Relaxed point defects in La3Ni2Cu3 (Cmcm)

Each is one defect in a periodic cell, named by the atoms that it adds and removes. Nearby atoms may have rearranged, and its site needn't be the most stable one. Unless it was free, the lattice is the bulk crystal's, which may come from another functional.

One interstitial Cu atom (Cu31La30Ni20), relaxed in r2SCAN with the lattice free:
81
Lattice="-0.0001 -10.6353 -0.0001 10.1109 -5.3176 0.0001 -0.0002 -0.0001 15.8702" pbc="T T T"
Cu 0.005 -9.75 0.922
Cu 4.115 -9.75 0.922
Cu 8.128 -9.727 0.865
Cu 2.061 -4.417 0.869
Cu 6.104 -4.41 0.864
La 6.108 -12.048 1.422
La 0.028 -6.709 1.425
La 4.093 -6.709 1.425
La 8.123 -6.73 1.423
La 2.06 -1.431 1.434
Ni 8.107 -14.111 1.903
Ni 2.06 -8.809 1.922
Ni 6.124 -8.794 1.903
Ni 0.038 -3.5 1.893
Ni 4.084 -3.499 1.893
Cu 4.082 -12.733 3.972
Cu 8.123 -12.712 3.972
La 0.032 -9.579 3.972
La 4.085 -9.58 3.972
La 8.121 -9.589 3.972
Cu 2.058 -7.384 3.972
Cu 6.106 -7.394 3.972
La 2.058 -4.276 3.972
La 6.106 -4.27 3.972
Cu 0.036 -2.098 3.972
Ni 8.107 -14.111 6.041
Ni 2.06 -8.809 6.022
Ni 6.124 -8.794 6.041
Ni 0.038 -3.5 6.051
Ni 4.084 -3.499 6.051
La 6.108 -12.048 6.522
La 0.028 -6.709 6.518
La 4.093 -6.709 6.519
La 8.123 -6.73 6.52
La 2.06 -1.431 6.509
Cu 0.005 -9.751 7.022
Cu 4.115 -9.75 7.022
Cu 8.128 -9.727 7.079
Cu 2.061 -4.417 7.075
Cu 6.104 -4.41 7.08
Cu 4.091 -11.511 8.775
Cu 8.116 -11.497 8.794
Cu 2.063 -6.167 8.809
Cu 6.117 -6.179 8.796
Cu 0.031 -0.876 8.775
La 2.06 -9.179 9.119
La 8.122 -14.503 9.336
La 6.113 -9.185 9.335
La 0.046 -3.875 9.353
La 4.079 -3.875 9.354
Ni 6.108 -12.447 9.812
Ni 0.019 -7.073 9.818
Ni 4.105 -7.073 9.822
Ni 8.125 -7.129 9.814
Ni 2.061 -1.792 9.813
Cu 6.149 -13.835 11.907
Cu 10.016 -13.814 11.907
La 4.115 -11.68 11.907
La 8.11 -11.617 11.907
Cu 2.064 -9.519 11.907
Cu 4.22 -8.498 11.907
Cu 8.087 -8.518 11.907
La 2.065 -6.393 11.907
La 6.131 -6.297 11.907
Cu 2.066 -3.196 11.907
La 0.012 -1.044 11.907
Ni 6.108 -12.447 14.002
Ni 0.019 -7.073 13.996
Ni 4.105 -7.073 13.992
Ni 8.125 -7.129 14
Ni 2.061 -1.792 14.001
La 8.122 -14.503 14.478
La 6.113 -9.185 14.479
La 0.046 -3.875 14.46
La 4.079 -3.875 14.46
La 2.06 -9.179 14.695
Cu 4.091 -11.511 15.039
Cu 8.116 -11.497 15.02
Cu 2.063 -6.167 15.005
Cu 6.117 -6.179 15.018
Cu 0.031 -0.876 15.039
